Relaxed crystal structures

Na2PtH4 (P4/mmm), relaxed in r2SCAN:
{"group": "P4/mmm", "cell": {"a": 5.157, "c": 3.299}, "sites": [["Na", "2e", 0, 0.5, 0.5], ["Pt", "1a", 0, 0, 0], ["H", "4j", 0.2257, 0.2257, 0]]}

Li2PtH4 (I4/mmm), relaxed in r2SCAN:
{"group": "I4/mmm", "cell": {"a": 4.755, "c": 11.878}, "sites": [["Li", "4c", 0, 0.5, 0], ["Li", "4d", 0, 0.5, 0.25], ["Pt", "4e", 0, 0, 0.1266], ["H", "16m", 0.2438, 0.2438, 0.1279]]}

Na3PtH5 (Imm2), relaxed in r2SCAN:
{"group": "Imm2", "cell": {"a": 4.96, "b": 3.476, "c": 14.661}, "sites": [["Pt", "2a", 0, 0, 0], ["Na", "2a", 0, 0, 0.4852], ["Na", "2b", 0, 0.5, 0.1723], ["Na", "2b", 0, 0.5, 0.8361], ["H", "4c", 0.2351, 0, 0.0793], ["H", "4c", 0.2308, 0, 0.9198], ["H", "2a", 0, 0, 0.2762]]}

Na6Pt3H10 (Fmmm), relaxed in r2SCAN:
{"group": "Fmmm", "cell": {"a": 7.304, "b": 7.163, "c": 19.914}, "sites": [["Pt", "4a", 0, 0, 0], ["Pt", "8i", 0, 0, 0.1616], ["Na", "16j", 0.25, 0.25, 0.0834], ["Na", "8f", 0.25, 0.25, 0.25], ["H", "8g", 0.2273, 0, 0], ["H", "16n", 0.225, 0, 0.1638], ["H", "16m", 0, 0.2295, 0.164]]}

K2PtH3 (Cmmm), relaxed in r2SCAN:
{"group": "Cmmm", "cell": {"a": 7.764, "b": 7.864, "c": 7.88}, "sites": [["Pt", "2a", 0, 0, 0], ["Pt", "2d", 0, 0, 0.5], ["K", "8m", 0.25, 0.25, 0.2513], ["H", "4g", 0.2126, 0, 0], ["H", "4i", 0, 0.2099, 0], ["H", "4h", 0.2143, 0, 0.5]]}

Na6Pt3H10 (I4/mmm), relaxed in r2SCAN:
{"group": "I4/mmm", "cell": {"a": 5.076, "c": 20.924}, "sites": [["Pt", "2a", 0, 0, 0], ["Pt", "4e", 0, 0, 0.3299], ["Na", "8g", 0, 0.5, 0.0899], ["Na", "4d", 0, 0.5, 0.25], ["H", "4e", 0, 0, 0.0786], ["H", "16m", 0.2284, 0.2284, 0.3298]]}
